Relaxed structures: P-4m2 InGaP2(100) [zincblende (110)] on Pm-3m SrZrO3(100)

3 cells of InGaP2(100) on 4 of SrZrO3(100), with [001] along [011]; the film is strained by +2.5% and −2.1% in the plane and −0.5% along its normal. The learned potential PET-MAD placed the film on the substrate, for up to three pairs of terminations. DFT then relaxed up to 6 Å on each side of the interface, with the rest of the substrate held and the rest of the film rigid, and the same atoms of each slab alone.

The interface (18 Ga, 18 In, 60 O, 36 P, 20 Sr and 20 Zr atoms), relaxed in r2SCAN+rVV10:
172
Lattice="4.1398 4.1398 0 -8.2797 8.2797 0 0 0 57.6" pbc="T T F"
O 2.052 2.053 7.293
O -2.088 6.193 7.293
O 2.052 6.193 7.293
O -2.088 10.333 7.293
Sr 0.012 0.011 7.604
Sr -4.128 4.151 7.604
Sr 0.012 4.151 7.604
Sr -4.128 8.29 7.604
Zr 2.069 2.069 9.319
Zr -2.071 6.209 9.319
Zr 2.069 6.209 9.319
Zr -2.071 10.349 9.319
O -0.002 2.063 9.376
O -2.073 4.137 9.375
O 2.067 4.137 9.375
O -4.142 6.203 9.376
O -0.002 6.203 9.376
O -6.213 8.277 9.375
O -2.073 8.277 9.375
O -4.142 10.342 9.376
O 2.069 2.069 11.45
Sr 0 4.137 11.511
O -2.07 6.209 11.45
O 2.069 6.209 11.45
Sr -4.14 8.277 11.511
Sr 0 8.277 11.511
O -2.07 10.348 11.45
Sr -4.14 12.417 11.511
Zr -2.07 2.07 13.506
O 0 2.07 13.506
Zr 2.07 2.07 13.506
O -2.07 4.14 13.506
O 2.07 4.14 13.506
Zr -6.21 6.21 13.506
O -4.14 6.21 13.506
Zr -2.07 6.21 13.506
O 0 6.21 13.506
O -6.21 8.28 13.506
O -2.07 8.28 13.506
O -4.14 10.35 13.506
Sr 0 0 15.576
O -2.07 2.07 15.576
O 2.07 2.07 15.576
Sr -4.14 4.14 15.576
Sr 0 4.14 15.576
O -6.21 6.21 15.576
O -2.07 6.21 15.576
Sr -4.14 8.28 15.576
Zr -2.07 2.07 17.646
O 0 2.07 17.646
Zr 2.07 2.07 17.646
O -2.07 4.14 17.646
O 2.07 4.14 17.646
Zr -6.21 6.21 17.646
O -4.14 6.21 17.646
Zr -2.07 6.21 17.646
O 0 6.21 17.646
O -6.21 8.28 17.646
O -2.07 8.28 17.646
O -4.14 10.35 17.646
Sr 0 0 19.716
O -2.07 2.07 19.716
O 2.07 2.07 19.716
Sr -4.14 4.14 19.716
Sr 0 4.14 19.716
O -6.21 6.21 19.716
O -2.07 6.21 19.716
Sr -4.14 8.28 19.716
O 0.013 2.498 21.58
O -4.154 6.647 21.587
O -6.666 8.276 21.67
Zr 2.027 2.039 21.776
Zr -2.055 2.067 21.765
O -2.478 4.137 21.751
O 2.434 4.11 21.83
Zr -6.185 6.243 21.769
Zr -2.085 6.217 21.76
O -1.684 8.302 21.824
O -0.006 5.833 21.853
O -4.149 9.98 21.929
O -1.54 2.077 23.763
Sr 0.025 4.026 23.791
Sr -4.136 4.261 23.82
O -2.562 6.198 23.778
Sr -4.127 8.276 23.85
Sr -4.152 12.358 23.837
O 1.739 1.799 23.925
O -5.901 6.494 23.872
O 0.012 6.226 25.026
O 2.004 4.126 25.388
O -2.03 8.268 25.37
O -1.995 4.141 25.517
O -4.147 10.323 25.461
Zr -1.972 6.2 25.665
Zr 1.978 6.207 25.661
Zr -2.12 10.256 25.849
Zr 2.057 2.139 25.909
O -4.012 6.024 26.274
O -6.234 8.264 26.338
O -0.066 2.139 26.396
In -4.003 4.992 28.243
P 0.623 6.648 28.161
P 3.129 3.673 28.314
P -2.323 9.444 28.408
In -0.953 2.042 28.475
In -6.786 7.805 28.463
P -2.674 6.152 30.11
Ga -0.313 5.758 30.161
P 0.083 3.401 30.279
Ga -3.175 8.463 30.322
P -5.502 8.907 30.308
Ga 2.409 2.956 30.384
In -1.099 2.291 32.244
In -3.782 5.041 32.164
P 0.532 6.649 32.22
P 3.328 3.921 32.311
In -6.598 7.742 32.267
P -2.182 9.38 32.27
Ga 2.374 2.944 34.226
P 0.04 3.367 34.226
Ga -0.386 5.704 34.226
P -2.72 6.127 34.226
Ga -3.146 8.463 34.226
P -5.48 8.887 34.226
In -1.08 2.261 36.208
P 3.308 3.889 36.208
In -3.84 5.021 36.208
P 0.548 6.649 36.208
In -6.599 7.781 36.208
P -2.212 9.409 36.208
Ga 2.374 2.944 38.19
P 0.04 3.367 38.19
Ga -0.386 5.704 38.19
P -2.72 6.127 38.19
Ga -3.146 8.463 38.19
P -5.48 8.887 38.19
In -1.08 2.261 40.172
P 3.308 3.889 40.172
In -3.84 5.021 40.172
P 0.548 6.649 40.172
In -6.599 7.781 40.172
P -2.212 9.409 40.172
Ga 2.374 2.944 42.154
P 0.04 3.367 42.155
Ga -0.386 5.704 42.154
P -2.72 6.127 42.155
Ga -3.146 8.463 42.154
P -5.48 8.887 42.155
In -1.08 2.261 44.137
P 3.308 3.889 44.136
In -3.84 5.021 44.137
P 0.548 6.649 44.136
In -6.599 7.781 44.137
P -2.212 9.409 44.136
Ga 2.358 2.93 46.082
P 0.017 3.349 46.148
Ga -0.402 5.69 46.082
P -2.743 6.108 46.148
Ga -3.162 8.45 46.082
P -5.503 8.868 46.148
P 3.325 3.894 48.045
P 0.565 6.654 48.045
P -2.195 9.414 48.045
In -1.065 2.263 48.22
In -3.825 5.023 48.22
In -6.585 7.782 48.22
Ga 2.114 2.685 49.627
Ga -0.646 5.444 49.627
Ga -3.406 8.204 49.627
P -0.027 3.304 50.326
P -2.787 6.064 50.326
P -5.547 8.823 50.326

The strained slab of P-4m2 InGaP2(100) [zincblende (110)] alone (18 Ga, 18 In and 36 P atoms), relaxed in r2SCAN+rVV10:
72
Lattice="4.1398 4.1398 0 -8.2797 8.2797 0 0 0 35.84" pbc="T T F"
P 3.176 3.747 6.823
P 0.416 6.507 6.823
P -2.344 9.268 6.824
In -1.355 1.976 7.395
In -4.114 4.736 7.396
In -6.874 7.496 7.395
Ga 2.379 2.949 8.905
P 0.037 3.366 8.935
Ga -0.381 5.709 8.905
P -2.724 6.127 8.936
Ga -3.141 8.469 8.905
P -5.483 8.886 8.936
P 3.296 3.869 10.935
P 0.536 6.629 10.935
P -2.224 9.39 10.935
In -1.081 2.252 10.954
In -3.841 5.011 10.954
In -6.602 7.772 10.954
Ga 2.373 2.947 12.922
P 0.039 3.37 12.923
Ga -0.387 5.707 12.922
P -2.72 6.13 12.923
Ga -3.147 8.467 12.922
P -5.48 8.89 12.923
In -1.08 2.264 14.905
P 3.308 3.892 14.904
In -3.84 5.024 14.905
P 0.548 6.652 14.904
In -6.6 7.784 14.905
P -2.212 9.412 14.904
Ga 2.373 2.947 16.887
P 0.039 3.37 16.887
Ga -0.387 5.707 16.887
P -2.72 6.13 16.887
Ga -3.147 8.467 16.887
P -5.48 8.89 16.887
In -1.08 2.264 18.869
P 3.308 3.892 18.869
In -3.84 5.024 18.869
P 0.548 6.652 18.869
In -6.6 7.784 18.869
P -2.212 9.412 18.869
Ga 2.373 2.947 20.851
P 0.039 3.37 20.851
Ga -0.387 5.707 20.851
P -2.72 6.13 20.851
Ga -3.147 8.467 20.851
P -5.48 8.89 20.851
In -1.08 2.264 22.833
P 3.308 3.892 22.833
In -3.84 5.024 22.833
P 0.548 6.652 22.833
In -6.6 7.784 22.833
P -2.212 9.412 22.833
Ga 2.358 2.933 24.778
P 0.016 3.352 24.845
Ga -0.402 5.693 24.778
P -2.744 6.112 24.845
Ga -3.162 8.453 24.778
P -5.504 8.871 24.845
P 3.324 3.897 26.741
P 0.564 6.657 26.741
P -2.195 9.417 26.741
In -1.066 2.266 26.917
In -3.826 5.026 26.917
In -6.586 7.786 26.917
Ga 2.113 2.688 28.323
Ga -0.647 5.448 28.323
Ga -3.406 8.207 28.323
P -0.027 3.307 29.023
P -2.787 6.067 29.023
P -5.547 8.826 29.023

The interface (18 Ga, 18 In, 60 O, 36 P, 20 Sr and 20 Zr atoms), relaxed in r2SCAN+rVV10:
172
Lattice="4.1398 4.1398 0 -8.2797 8.2797 0 0 0 56" pbc="T T F"
O 2.052 2.053 6.526
O -2.088 6.193 6.526
O 2.052 6.193 6.526
O -2.088 10.333 6.526
Sr 0.012 0.011 6.837
Sr -4.128 4.151 6.837
Sr 0.012 4.151 6.837
Sr -4.128 8.29 6.837
O -0.002 2.063 8.608
Zr 2.069 2.069 8.551
O -2.073 4.137 8.607
O 2.067 4.137 8.607
O -4.142 6.203 8.608
Zr -2.071 6.209 8.551
O -0.002 6.203 8.608
Zr 2.069 6.209 8.551
O -6.213 8.277 8.607
O -2.073 8.277 8.607
O -4.142 10.342 8.608
Zr -2.071 10.349 8.551
O 2.069 2.069 10.683
Sr 0 4.137 10.743
O -2.07 6.209 10.683
O 2.069 6.209 10.683
Sr -4.14 8.277 10.743
Sr 0 8.277 10.743
O -2.07 10.348 10.683
Sr -4.14 12.417 10.743
Zr -2.07 2.07 12.738
O 0 2.07 12.738
Zr 2.07 2.07 12.738
O -2.07 4.14 12.738
O 2.07 4.14 12.738
Zr -6.21 6.21 12.738
O -4.14 6.21 12.738
Zr -2.07 6.21 12.738
O 0 6.21 12.738
O -6.21 8.28 12.738
O -2.07 8.28 12.738
O -4.14 10.35 12.738
Sr 0 0 14.808
O -2.07 2.07 14.808
O 2.07 2.07 14.808
Sr -4.14 4.14 14.808
Sr 0 4.14 14.808
O -6.21 6.21 14.808
O -2.07 6.21 14.808
Sr -4.14 8.28 14.808
Zr -2.07 2.07 16.878
O 0 2.07 16.878
Zr 2.07 2.07 16.878
O -2.07 4.14 16.878
O 2.07 4.14 16.878
Zr -6.21 6.21 16.878
O -4.14 6.21 16.878
Zr -2.07 6.21 16.878
O 0 6.21 16.878
O -6.21 8.28 16.878
O -2.07 8.28 16.878
O -4.14 10.35 16.878
Sr 0 0 18.948
O -2.07 2.07 18.948
O 2.07 2.07 18.948
Sr -4.14 4.14 18.948
Sr 0 4.14 18.948
O -6.21 6.21 18.948
O -2.07 6.21 18.948
Sr -4.14 8.28 18.948
O -0.003 2.534 20.836
O -2.514 4.134 20.835
O -4.13 6.613 20.939
O -6.646 8.29 20.905
Zr -2.031 2.117 21.005
Zr 2.033 2.054 21
Zr -2.081 6.176 20.996
Zr -2.074 10.335 20.996
O 2.436 4.16 21.149
O 0.021 5.844 21.081
O -1.695 8.259 21.076
O -4.175 9.974 21.081
Sr 0.089 4.157 22.992
O -6.072 6.442 22.996
O 1.593 1.953 23.09
O -1.757 2.462 23.124
Sr -4.116 4.146 23.06
O -2.133 5.718 23.072
Sr -4.224 8.185 23.087
Sr -4.062 12.338 23.062
O -2.126 8.233 24.412
O -4.176 10.266 24.464
O 2.115 4.155 24.661
O 0.026 6.24 24.675
O -4.152 6.197 24.922
Zr -2.093 6.263 24.982
O -6.187 8.252 25.015
Zr -6.139 10.289 25.013
Zr -2.104 10.277 24.979
Zr 2.009 6.12 25.07
O 0.086 1.945 25.805
O -2.197 4.249 25.809
P -1.221 8.505 27.37
P -3.984 11.227 27.381
Ga -0.275 1.181 27.535
Ga -2.985 3.9 27.519
P 1.543 5.719 27.639
Ga -6.011 6.468 28.145
P 0.731 2.127 29.492
In 0.424 4.614 29.546
P -2.062 4.922 29.484
In -2.242 7.419 29.45
In -5.053 10.231 29.471
P -4.764 7.71 29.624
Ga -0.218 1.206 31.487
Ga -2.986 3.977 31.483
P 1.579 5.772 31.495
P -1.186 8.527 31.486
P -3.939 11.289 31.496
Ga -5.75 6.717 31.558
P 0.717 2.151 33.483
In 0.469 4.663 33.484
P -2.042 4.911 33.483
In -2.291 7.423 33.484
P -4.802 7.671 33.483
In -5.05 10.182 33.484
Ga -0.217 1.206 35.465
Ga -2.977 3.966 35.465
P 1.589 5.769 35.466
Ga -5.737 6.725 35.465
P -1.171 8.529 35.466
P -3.931 11.289 35.466
P 0.717 2.151 37.447
In 0.469 4.663 37.448
P -2.042 4.911 37.447
In -2.291 7.423 37.448
P -4.802 7.671 37.447
In -5.05 10.182 37.448
Ga -0.217 1.206 39.43
Ga -2.977 3.966 39.43
P 1.589 5.769 39.43
Ga -5.737 6.725 39.43
P -1.171 8.529 39.43
P -3.931 11.289 39.43
P 0.717 2.151 41.412
In 0.469 4.663 41.412
P -2.042 4.911 41.412
In -2.291 7.423 41.412
P -4.802 7.671 41.412
In -5.05 10.182 41.412
Ga -0.217 1.206 43.394
Ga -2.977 3.966 43.394
P 1.589 5.769 43.395
Ga -5.737 6.725 43.394
P -1.171 8.529 43.395
P -3.931 11.289 43.395
P 0.702 2.122 45.385
In 0.466 4.646 45.35
P -2.058 4.881 45.385
In -2.294 7.406 45.35
P -4.818 7.641 45.385
In -5.054 10.166 45.35
Ga -0.219 1.191 47.409
Ga -2.979 3.95 47.409
P 1.581 5.752 47.376
Ga -5.739 6.71 47.409
P -1.178 8.511 47.376
P -3.938 11.271 47.376
In 0.19 4.368 48.916
In -2.57 7.128 48.916
In -5.329 9.888 48.916
P 0.586 2.002 49.498
P -2.174 4.762 49.498
P -4.934 7.521 49.498

The strained slab of P-4m2 InGaP2(100) [zincblende (110)] alone (18 Ga, 18 In and 36 P atoms), relaxed in r2SCAN+rVV10:
72
Lattice="4.1398 4.1398 0 -8.2797 8.2797 0 0 0 35.84" pbc="T T F"
P 1.51 5.71 6.807
P -1.249 8.47 6.807
P -4.009 11.23 6.807
Ga -0.499 0.941 7.527
Ga -3.259 3.701 7.527
Ga -6.018 6.461 7.527
In 0.474 4.675 8.915
In -2.285 7.435 8.915
In -5.045 10.195 8.915
P 0.725 2.166 9.097
P -2.035 4.925 9.097
P -4.795 7.685 9.097
P 1.556 5.757 10.989
P -1.204 8.517 10.989
P -3.964 11.277 10.989
Ga -0.242 1.199 11.061
Ga -3.002 3.959 11.061
Ga -5.762 6.719 11.061
P 0.707 2.154 13.007
In 0.459 4.665 13.007
P -2.053 4.913 13.007
In -2.301 7.425 13.007
P -4.813 7.673 13.007
In -5.061 10.185 13.007
Ga -0.228 1.208 14.989
Ga -2.987 3.968 14.989
P 1.579 5.772 14.989
Ga -5.747 6.728 14.989
P -1.181 8.532 14.989
P -3.941 11.291 14.989
P 0.707 2.154 16.971
In 0.459 4.665 16.971
P -2.053 4.913 16.971
In -2.301 7.425 16.971
P -4.813 7.673 16.971
In -5.061 10.185 16.971
Ga -0.228 1.208 18.953
Ga -2.987 3.968 18.953
P 1.579 5.772 18.954
Ga -5.747 6.728 18.953
P -1.181 8.532 18.954
P -3.941 11.291 18.954
P 0.707 2.154 20.935
In 0.459 4.665 20.936
P -2.053 4.913 20.935
In -2.301 7.425 20.936
P -4.813 7.673 20.935
In -5.061 10.185 20.936
Ga -0.228 1.208 22.917
Ga -2.987 3.968 22.917
P 1.579 5.772 22.918
Ga -5.747 6.728 22.917
P -1.181 8.532 22.918
P -3.941 11.291 22.918
P 0.691 2.124 24.908
In 0.456 4.649 24.874
P -2.069 4.884 24.908
In -2.304 7.409 24.874
P -4.829 7.644 24.908
In -5.064 10.169 24.874
Ga -0.23 1.193 26.932
Ga -2.99 3.953 26.932
P 1.571 5.754 26.9
Ga -5.75 6.713 26.932
P -1.189 8.514 26.9
P -3.949 11.274 26.9
In 0.18 4.37 28.439
In -2.58 7.13 28.439
In -5.34 9.89 28.439
P 0.575 2.004 29.022
P -2.185 4.764 29.022
P -4.945 7.524 29.022

The interface (18 Ga, 18 In, 60 O, 36 P, 20 Sr and 20 Zr atoms), relaxed in r2SCAN+rVV10:
172
Lattice="4.1398 4.1398 0 -8.2797 8.2797 0 0 0 56" pbc="T T F"
O 0.002 2.064 6.602
O -2.065 4.136 6.601
O 2.075 4.136 6.601
O -4.138 6.204 6.602
Zr -2.072 6.205 6.588
O 0.002 6.204 6.602
Zr 2.068 6.205 6.588
O -6.204 8.276 6.601
O -2.064 8.276 6.601
Zr -6.212 10.345 6.588
O -4.138 10.344 6.602
Zr -2.072 10.345 6.588
Sr -0.008 4.134 8.422
Sr 4.132 4.134 8.422
Sr -4.148 8.274 8.422
Sr -0.008 8.274 8.422
O -2.065 2.068 8.542
O -6.205 6.208 8.542
O -2.065 6.208 8.542
O -6.205 10.348 8.542
Zr -2.069 2.069 10.633
O 0.004 2.07 10.628
Zr 2.07 2.069 10.633
O -2.056 4.139 10.63
O 2.084 4.139 10.63
Zr -6.209 6.209 10.633
O -4.136 6.21 10.628
Zr -2.069 6.209 10.633
O 0.004 6.21 10.628
O -6.196 8.279 10.63
O -2.056 8.279 10.63
O -4.136 10.35 10.628
Sr 0 0 12.679
O -2.07 2.07 12.679
O 2.07 2.07 12.679
Sr -4.14 4.14 12.679
Sr 0 4.14 12.679
O -6.21 6.21 12.679
O -2.07 6.21 12.679
Sr -4.14 8.28 12.679
Zr -2.07 2.07 14.749
O 0 2.07 14.749
Zr 2.07 2.07 14.749
O -2.07 4.14 14.749
O 2.07 4.14 14.749
Zr -6.21 6.21 14.749
O -4.14 6.21 14.749
Zr -2.07 6.21 14.749
O 0 6.21 14.749
O -6.21 8.28 14.749
O -2.07 8.28 14.749
O -4.14 10.35 14.749
Sr 0 0 16.819
O -2.07 2.07 16.819
O 2.07 2.07 16.819
Sr -4.14 4.14 16.819
Sr 0 4.14 16.819
O -6.21 6.21 16.819
O -2.07 6.21 16.819
Sr -4.14 8.28 16.819
Zr -2.07 2.07 18.889
O 0 2.07 18.889
Zr 2.07 2.07 18.889
O -2.07 4.14 18.889
O 2.07 4.14 18.889
Zr -6.21 6.21 18.889
O -4.14 6.21 18.889
Zr -2.07 6.21 18.889
O 0 6.21 18.889
O -6.21 8.28 18.889
O -2.07 8.28 18.889
O -4.14 10.35 18.889
Sr -4.246 8.274 20.834
Sr 0.021 0.117 20.903
Sr -0.089 4.111 20.896
Sr -4.114 4.231 20.892
O -5.968 6.349 20.903
O 1.866 1.932 20.974
O -1.867 2.16 20.99
O -2.149 5.945 20.98
O -2.477 8.274 22.615
O -4.159 10.724 22.666
O -0.022 6.689 22.773
O 1.649 4.12 22.854
Zr -2.017 6.252 23.017
Zr -2.042 10.296 22.966
Zr -6.148 10.374 23.006
Zr 2.046 6.171 23.127
O -5.948 8.291 23.075
O -4.117 5.89 23.179
O -1.733 4.182 23.318
O 0.01 1.774 23.386
Sr -4.028 8.317 24.636
Sr 0.139 3.961 24.881
Sr -7.974 8.051 24.948
Sr 0.108 8.167 24.928
O -2.488 10.13 24.878
O 1.462 5.986 25.002
O -1.992 6.856 25.133
O -5.664 10.485 25.143
In -2.523 6.966 27.276
P -5.011 7.45 27.292
In -5.511 9.923 27.292
P 0.301 1.876 27.409
P -2.263 4.512 27.428
In 0.063 4.224 28.15
P -1.393 8.327 29.184
P -4.14 11.067 29.186
Ga -5.902 6.56 29.251
Ga -0.386 0.954 29.438
Ga -3.224 3.802 29.43
P 1.44 5.621 29.56
In -2.492 7.278 31.259
P -5.026 7.438 31.315
In -5.187 9.97 31.263
P 0.562 1.915 31.385
P -2.274 4.747 31.386
In 0.216 4.406 31.451
Ga -0.426 1 33.324
Ga -3.186 3.76 33.324
P 1.38 5.564 33.324
Ga -5.946 6.52 33.324
P -1.38 8.323 33.324
P -4.139 11.083 33.324
P 0.509 1.945 35.306
In 0.261 4.457 35.306
P -2.251 4.705 35.306
In -2.499 7.217 35.306
P -5.011 7.465 35.306
In -5.259 9.977 35.306
Ga -0.426 1 37.288
Ga -3.186 3.76 37.288
P 1.38 5.564 37.289
Ga -5.946 6.52 37.288
P -1.38 8.323 37.289
P -4.139 11.083 37.289
P 0.509 1.945 39.27
In 0.261 4.457 39.27
P -2.251 4.705 39.27
In -2.499 7.217 39.27
P -5.011 7.465 39.27
In -5.259 9.977 39.27
Ga -0.426 1 41.252
Ga -3.186 3.76 41.252
P 1.38 5.564 41.253
Ga -5.946 6.52 41.252
P -1.38 8.323 41.253
P -4.139 11.083 41.253
P 0.509 1.945 43.234
In 0.261 4.457 43.235
P -2.251 4.705 43.234
In -2.499 7.217 43.235
P -5.011 7.465 43.234
In -5.259 9.977 43.235
Ga -0.441 0.987 45.18
Ga -3.201 3.747 45.18
P 1.357 5.545 45.246
Ga -5.961 6.507 45.18
P -1.403 8.305 45.246
P -4.163 11.064 45.246
P 0.525 1.95 47.143
P -2.235 4.71 47.143
P -4.994 7.47 47.143
In 0.275 4.459 47.318
In -2.485 7.219 47.318
In -5.245 9.979 47.318
Ga -0.685 0.741 48.725
Ga -3.445 3.501 48.725
Ga -6.205 6.261 48.725
P 1.313 5.5 49.424
P -1.446 8.26 49.424
P -4.206 11.02 49.424
